Relaxed structures from a DFT study of Ta at the Σ7 (21-30)[0001] symmetric tilt grain boundary in hcp Ru

They can include metastable forms and reference structures, such as a clean host or a free molecule. Learned potentials proposed many of the starting structures, and made any amorphous part.

A bicrystal and its third vector (Ru107Ta), relaxed in r2SCAN:
108
Lattice="4.2623 7.1544 -0.0063 -4.2623 7.1544 -0.0063 0 -0.0214 24.5069" pbc="T T T"
Ru 1.067 2.716 0.56
Ru -1.065 4.312 0.6
Ru 1.065 9.87 0.56
Ru -1.065 11.47 0.587
Ru -3.197 7.285 0.975
Ru 1.067 7.286 0.982
Ru -1.065 8.84 1.766
Ru 3.197 8.841 1.772
Ru 1.066 4.816 2.067
Ru 1.066 11.97 2.067
Ru -1.066 6.303 2.341
Ru 3.197 6.302 2.336
Ru 1.066 2.236 3.129
Ru 1.066 9.391 3.129
Ru -1.066 3.785 3.306
Ru -1.066 10.94 3.292
Ru -3.196 6.848 3.837
Ru 1.066 6.847 3.83
Ru -1.065 8.362 4.278
Ru 3.197 8.362 4.285
Ru 1.066 4.292 4.775
Ru 1.066 11.446 4.775
Ru -1.065 5.838 5.038
Ru 3.197 5.838 5.033
Ru -3.196 8.88 5.727
Ru 1.066 8.879 5.734
Ru -1.065 3.259 5.989
Ru -1.065 10.414 5.981
Ru -3.198 6.346 6.523
Ru 1.066 6.346 6.517
Ru -1.065 7.873 6.915
Ru 3.197 7.871 6.917
Ru 1.065 3.787 7.443
Ru 1.065 10.942 7.443
Ru -1.065 5.324 7.679
Ru -1.066 12.475 7.67
Ru -3.199 8.396 8.391
Ru 1.067 8.396 8.397
Ru -1.066 2.772 8.685
Ru -1.065 9.928 8.665
Ru -3.202 5.84 9.118
Ru 1.072 5.839 9.112
Ru -1.066 7.346 9.531
Ru 3.196 7.354 9.549
Ru 1.078 3.266 10.152
Ru 1.053 10.42 10.152
Ru -1.066 4.827 10.271
Ru -1.066 11.99 10.287
Ru -3.178 7.86 11.143
Ru 1.048 7.861 11.149
Ru -1.065 2.197 11.395
Ru -1.066 9.33 11.426
Ru 1.053 5.481 11.646
Ru -3.186 5.48 11.652
Ru 1.061 2.813 12.847
Ru -1.066 4.423 12.814
Ru 1.071 9.967 12.847
Ru -1.066 11.582 12.824
Ta 3.197 7.096 12.983
Ru -1.066 6.991 13.26
Ru -3.168 5.437 14.041
Ru 1.037 5.437 14.035
Ru -1.066 2.303 14.339
Ru -1.065 9.464 14.318
Ru -3.189 7.964 14.596
Ru 1.056 7.963 14.603
Ru -1.065 4.883 15.414
Ru -1.065 12.049 15.387
Ru 1.071 3.334 15.566
Ru 1.06 10.489 15.567
Ru -1.065 7.421 16.1
Ru 3.197 7.416 16.144
Ru 1.067 5.917 16.55
Ru -3.198 5.917 16.556
Ru -1.066 2.827 17.041
Ru -1.065 9.991 17.034
Ru -3.195 8.443 17.296
Ru 1.065 8.443 17.302
Ru -1.065 5.403 18.012
Ru 3.197 5.398 18.006
Ru 1.065 3.863 18.256
Ru 1.067 11.017 18.256
Ru -1.066 7.934 18.776
Ru 3.197 7.935 18.779
Ru -3.195 6.411 19.201
Ru 1.064 6.411 19.194
Ru -1.065 3.333 19.719
Ru -1.066 10.486 19.705
Ru 1.066 1.802 19.937
Ru 1.066 8.956 19.937
Ru -1.065 5.879 20.675
Ru 3.197 5.878 20.669
Ru 1.066 4.349 20.941
Ru 1.066 11.503 20.941
Ru -1.065 8.44 21.365
Ru 3.197 8.437 21.371
Ru -3.196 6.921 21.832
Ru 1.065 6.921 21.826
Ru -1.065 3.865 22.43
Ru -1.065 11.02 22.417
Ru 1.066 2.293 22.536
Ru 1.066 9.448 22.536
Ru -1.065 6.407 23.462
Ru 3.197 6.409 23.451
Ru 1.066 4.946 23.699
Ru 1.066 12.101 23.699
Ru -1.065 8.773 23.892
Ru 3.197 8.773 23.899
